Relaxed structures: Fm-3m TiN(100) on C2/m AlNbO4(001)

10 cells of TiN(100) on 4 of AlNbO4(001), with [001] along [130]; the film is strained by +4.0% and −2.4% in the plane and +0.0% along its normal. The learned potential PET-MAD placed the film on the substrate, for up to three pairs of terminations. DFT then relaxed up to 6 Å on each side of the interface, with the rest of the substrate held and the rest of the film rigid, and the same atoms of each slab alone.

The interface (24 Al, 60 N, 24 Nb, 96 O and 60 Ti atoms), relaxed in r2SCAN+rVV10:
264
Lattice="-5.6323 6.0536 0 -9.3872 -6.0536 0 0 0 43.2" pbc="T T F"
O -11.266 -4.011 6.848
O -7.511 -4.011 6.848
O -9.388 2.042 6.848
O -5.633 2.042 6.848
O -13.142 -1.78 6.981
O -9.387 -1.78 6.981
O -5.632 -1.78 6.981
O -7.51 4.274 6.981
O -11.264 -0.225 7.104
O -7.51 -0.225 7.104
O -3.755 -0.225 7.104
O -5.632 5.829 7.104
Al -11.264 -2.213 7.228
Al -7.509 -2.213 7.228
Al -3.754 -2.213 7.228
Al -5.632 3.841 7.228
Nb -13.143 0.303 7.495
Nb -9.388 0.303 7.495
Nb -5.633 0.303 7.495
Nb -1.878 0.303 7.495
O -11.266 -2.315 9.018
O -7.511 -2.315 9.018
O -3.756 -2.315 9.018
O -5.633 3.739 9.018
O -13.143 0.436 9.283
O -9.389 0.436 9.283
O -5.634 0.436 9.283
O -1.879 0.436 9.283
Nb -11.267 -2.171 10.801
Nb -7.513 -2.171 10.801
Nb -3.758 -2.171 10.801
Nb -5.635 3.883 10.801
O -13.144 -1.645 10.999
O -9.389 -1.645 10.999
O -5.634 -1.645 10.999
O -7.511 4.408 10.999
Al -13.142 0.291 11.134
Al -9.387 0.291 11.134
Al -5.632 0.291 11.134
Al -1.877 0.291 11.134
O -11.266 -3.939 11.389
O -7.511 -3.939 11.389
O -11.264 -0.053 11.357
O -7.509 -0.053 11.357
O -3.754 -0.053 11.357
O -9.388 2.115 11.389
O -5.633 2.115 11.389
O -5.632 6.001 11.357
O -11.265 -2.005 13.084
O -7.51 -2.005 13.084
O -3.755 -2.005 13.084
O -13.142 0.173 13.115
O -9.387 0.173 13.115
O -5.632 0.173 13.115
O -1.877 0.173 13.115
O -5.632 4.049 13.084
Al -11.265 -0.178 13.325
Al -7.51 -0.178 13.325
Al -3.755 -0.178 13.325
Al -5.632 5.876 13.325
O -9.387 -4.296 13.493
O -11.265 1.757 13.493
O -7.51 1.758 13.493
O -3.755 1.757 13.493
Nb -11.265 -3.77 13.7
Nb -7.51 -3.77 13.7
Nb -9.387 2.283 13.7
Nb -5.632 2.283 13.7
O -11.265 -0.332 15.152
O -7.51 -0.332 15.152
O -3.755 -0.332 15.152
O -5.632 5.721 15.152
O -11.265 -3.629 15.487
O -7.51 -3.629 15.487
O -9.387 2.424 15.487
O -5.632 2.424 15.487
Nb -11.265 -0.191 16.939
Nb -7.51 -0.191 16.939
Nb -3.755 -0.191 16.939
Nb -5.632 5.863 16.939
O -13.142 0.335 17.145
O -9.387 0.335 17.145
O -5.632 0.335 17.145
O -1.877 0.335 17.145
Al -11.265 -3.784 17.314
Al -7.51 -3.784 17.314
Al -9.387 2.27 17.314
Al -5.632 2.27 17.314
O -9.387 -4.134 17.524
O -11.265 1.919 17.524
O -7.51 1.919 17.524
O -3.755 1.919 17.524
O -11.265 -1.957 17.555
O -7.51 -1.957 17.555
O -3.755 -1.957 17.555
O -5.632 4.097 17.555
O -11.252 -0.035 19.158
O -7.517 -0.032 19.232
O -11.278 -3.885 19.282
O -7.528 -3.901 19.255
O -3.752 -0.018 19.293
O -9.368 2.126 19.323
O -5.603 2.171 19.268
O -5.638 6.032 19.283
Al -11.262 1.795 19.424
Al -7.464 1.792 19.492
Al -9.404 -4.259 19.571
O -5.6 -2.342 19.599
Al -3.76 1.806 19.569
O -7.524 3.711 19.646
O -9.374 -2.33 19.712
Nb -11.271 -1.79 19.776
Nb -7.484 -1.811 19.808
O -3.774 3.761 19.768
Nb -3.751 -1.791 19.893
Nb -5.67 4.279 19.93
O -11.501 1.509 21.171
O -7.077 1.594 21.305
O -9.559 -4.414 21.443
O -3.672 1.701 21.452
O -7.26 -1.661 21.584
O -11.176 -1.464 21.551
O -3.741 -1.613 21.69
O -5.924 4.519 21.696
O -9.346 1.642 22.72
Nb -11.292 1.599 22.921
Nb -7.552 1.585 23.028
Al -10.699 -1.65 23.197
Nb -9.526 -4.429 23.264
O -7.469 -3.865 23.331
Al -7.314 -1.951 23.336
Nb -3.668 1.68 23.267
O -9.121 -2.337 23.443
Al -3.83 -1.574 23.527
Al -6.215 4.644 23.527
O -5.414 -2.55 23.635
O -4.648 0.069 23.628
O -1.838 0.218 23.56
O -11.392 -3.226 23.651
O -7.613 -0.179 23.738
O -14.326 -0.074 23.718
O -5.048 2.985 23.654
O -7.785 3.538 23.655
O -11.187 -0.1 23.81
N -3.696 -1.469 25.614
N -6.288 4.612 25.64
N -9.825 -4.447 25.656
Ti -1.989 0.148 25.733
N -9.506 1.564 25.7
N -6.527 1.566 25.651
N -3.485 1.579 25.654
Ti -5.326 -3.011 25.84
N -12.677 -1.471 25.791
N -9.711 -1.461 25.841
N -6.741 -1.531 25.758
Ti -8.12 0.013 25.806
Ti -13.978 0.061 25.771
Ti -5.129 0.062 25.764
N -12.48 1.557 25.822
Ti -7.926 3.053 25.808
Ti -4.896 3.084 25.787
Ti -8.319 -2.989 25.899
Ti -11.309 -2.944 25.865
Ti -11.059 0.066 25.857
Ti -9.869 -4.51 27.836
Ti -3.676 -1.449 27.804
N -14.095 0.046 27.841
N -5.089 0.053 27.812
N -2.084 0.05 27.812
Ti -6.499 1.568 27.832
Ti -3.496 1.559 27.817
N -7.898 3.092 27.834
N -4.911 3.072 27.836
Ti -6.302 4.6 27.814
N -11.285 -2.985 27.873
N -8.28 -2.979 27.885
N -5.271 -2.97 27.862
Ti -12.718 -1.478 27.891
Ti -9.695 -1.46 27.91
Ti -6.681 -1.459 27.861
N -11.089 0.053 27.901
N -8.089 0.051 27.854
Ti -12.494 1.559 27.901
Ti -9.475 1.584 27.853
Ti -11.28 -2.977 29.937
Ti -5.253 -2.967 29.939
Ti -14.106 0.041 29.939
Ti -5.092 0.049 29.908
Ti -2.091 0.046 29.909
Ti -8.092 0.057 29.94
Ti -7.888 3.091 29.915
Ti -4.896 3.074 29.92
N -9.873 -4.493 29.979
Ti -8.271 -2.97 29.953
N -12.69 -1.463 30.002
N -9.685 -1.462 30.014
N -6.679 -1.461 29.988
N -3.672 -1.456 29.96
Ti -11.098 0.043 29.964
N -12.499 1.563 30.009
N -9.494 1.567 29.991
N -6.492 1.566 29.972
N -3.491 1.56 29.968
N -6.306 4.594 29.964
Ti -9.873 -4.49 32.098
N -11.278 -2.975 32.069
N -8.274 -2.975 32.069
N -5.27 -2.975 32.069
Ti -12.69 -1.463 32.098
Ti -9.686 -1.463 32.098
Ti -6.682 -1.463 32.098
Ti -3.678 -1.463 32.098
N -14.094 0.051 32.069
N -11.09 0.051 32.069
N -8.086 0.051 32.069
N -5.082 0.051 32.069
N -2.079 0.051 32.069
Ti -12.502 1.564 32.098
Ti -9.498 1.564 32.098
Ti -6.494 1.564 32.098
Ti -3.49 1.564 32.098
N -7.899 3.078 32.069
N -4.895 3.078 32.069
Ti -6.306 4.591 32.098
N -9.869 -4.488 34.195
Ti -11.279 -2.975 34.174
Ti -8.275 -2.975 34.174
Ti -5.271 -2.975 34.174
N -12.685 -1.462 34.195
N -9.681 -1.462 34.195
N -6.677 -1.462 34.195
N -3.673 -1.462 34.195
Ti -14.095 0.052 34.174
Ti -11.091 0.052 34.174
Ti -8.088 0.052 34.174
Ti -5.084 0.052 34.174
Ti -2.08 0.052 34.174
N -12.497 1.565 34.195
N -9.493 1.565 34.195
N -6.489 1.565 34.195
N -3.486 1.565 34.195
Ti -7.9 3.079 34.174
Ti -4.896 3.079 34.174
N -6.302 4.592 34.195
Ti -9.87 -4.489 36.17
Ti -12.686 -1.463 36.17
Ti -9.682 -1.463 36.17
Ti -6.678 -1.463 36.17
Ti -3.674 -1.463 36.17
Ti -12.498 1.564 36.17
Ti -9.494 1.564 36.17
Ti -6.49 1.564 36.17
Ti -3.487 1.564 36.17
Ti -6.303 4.591 36.17
N -11.274 -2.972 36.348
N -8.27 -2.972 36.348
N -5.266 -2.972 36.348
N -14.09 0.054 36.348
N -11.086 0.054 36.348
N -8.082 0.054 36.348
N -5.078 0.054 36.348
N -2.075 0.054 36.348
N -7.895 3.081 36.348
N -4.891 3.081 36.348

The strained slab of Fm-3m TiN(100) alone (60 N and 60 Ti atoms), relaxed in r2SCAN+rVV10:
120
Lattice="-5.6323 6.0536 0 -9.3872 -6.0536 0 0 0 24" pbc="T T F"
N -9.832 -4.49 6.671
N -12.648 -1.463 6.67
N -9.644 -1.463 6.671
N -6.641 -1.464 6.671
N -3.637 -1.463 6.671
N -12.46 1.564 6.671
N -9.457 1.563 6.671
N -6.453 1.564 6.671
N -3.449 1.563 6.671
N -6.265 4.59 6.671
Ti -11.241 -2.977 6.835
Ti -8.237 -2.978 6.835
Ti -5.234 -2.978 6.835
Ti -14.057 0.05 6.835
Ti -11.053 0.05 6.835
Ti -8.049 0.05 6.835
Ti -5.045 0.05 6.835
Ti -2.041 0.05 6.835
Ti -7.862 3.076 6.835
Ti -4.858 3.076 6.835
Ti -9.833 -4.49 8.838
N -11.241 -2.977 8.816
N -8.236 -2.977 8.816
N -5.233 -2.977 8.816
Ti -12.648 -1.463 8.838
Ti -9.645 -1.463 8.838
Ti -6.64 -1.462 8.838
Ti -3.638 -1.464 8.838
N -14.057 0.05 8.816
N -8.049 0.049 8.816
N -2.042 0.049 8.816
N -11.053 0.05 8.816
N -5.045 0.05 8.816
Ti -12.462 1.563 8.838
Ti -9.456 1.565 8.838
Ti -6.454 1.562 8.839
Ti -3.449 1.564 8.838
N -7.861 3.077 8.816
N -4.857 3.076 8.816
Ti -6.265 4.591 8.838
Ti -11.24 -2.977 10.905
Ti -8.236 -2.977 10.905
Ti -5.231 -2.977 10.905
Ti -14.058 0.05 10.905
Ti -11.054 0.049 10.905
Ti -5.047 0.049 10.905
Ti -2.042 0.049 10.905
Ti -8.049 0.05 10.905
Ti -7.861 3.076 10.905
Ti -4.856 3.077 10.905
N -9.832 -4.49 10.963
N -12.649 -1.464 10.963
N -9.645 -1.464 10.963
N -6.641 -1.464 10.963
N -3.637 -1.464 10.963
N -12.461 1.563 10.963
N -9.457 1.563 10.963
N -6.453 1.563 10.963
N -3.449 1.563 10.963
N -6.265 4.59 10.963
N -11.239 -2.976 13.042
N -8.235 -2.976 13.042
N -5.231 -2.976 13.042
N -14.055 0.051 13.042
N -11.051 0.051 13.042
N -8.047 0.051 13.042
N -5.043 0.051 13.042
N -2.039 0.051 13.042
N -7.859 3.077 13.042
N -4.855 3.077 13.042
Ti -9.834 -4.49 13.071
Ti -12.65 -1.464 13.071
Ti -9.646 -1.464 13.071
Ti -6.642 -1.464 13.071
Ti -3.639 -1.464 13.071
Ti -12.462 1.563 13.071
Ti -9.459 1.563 13.071
Ti -6.455 1.563 13.071
Ti -3.451 1.563 13.071
Ti -6.267 4.59 13.071
Ti -11.24 -2.976 15.147
Ti -8.236 -2.976 15.147
Ti -5.232 -2.976 15.147
Ti -14.056 0.051 15.147
Ti -11.052 0.051 15.147
Ti -8.048 0.051 15.147
Ti -5.044 0.051 15.147
Ti -2.04 0.051 15.147
Ti -7.86 3.078 15.147
Ti -4.856 3.078 15.147
N -9.829 -4.489 15.169
N -12.646 -1.462 15.169
N -9.642 -1.462 15.169
N -6.638 -1.462 15.169
N -3.634 -1.462 15.169
N -12.458 1.564 15.169
N -9.454 1.564 15.169
N -6.45 1.564 15.169
N -3.446 1.564 15.169
N -6.262 4.591 15.169
Ti -9.83 -4.49 17.143
Ti -12.646 -1.463 17.143
Ti -9.643 -1.463 17.143
Ti -6.639 -1.463 17.143
Ti -3.635 -1.463 17.143
Ti -12.459 1.563 17.143
Ti -9.455 1.563 17.143
Ti -6.451 1.563 17.143
Ti -3.447 1.563 17.143
Ti -6.263 4.59 17.143
N -11.235 -2.973 17.322
N -8.231 -2.973 17.322
N -5.227 -2.973 17.322
N -14.051 0.054 17.322
N -11.047 0.054 17.322
N -8.043 0.054 17.322
N -5.039 0.054 17.322
N -2.035 0.054 17.322
N -7.855 3.08 17.322
N -4.851 3.08 17.322
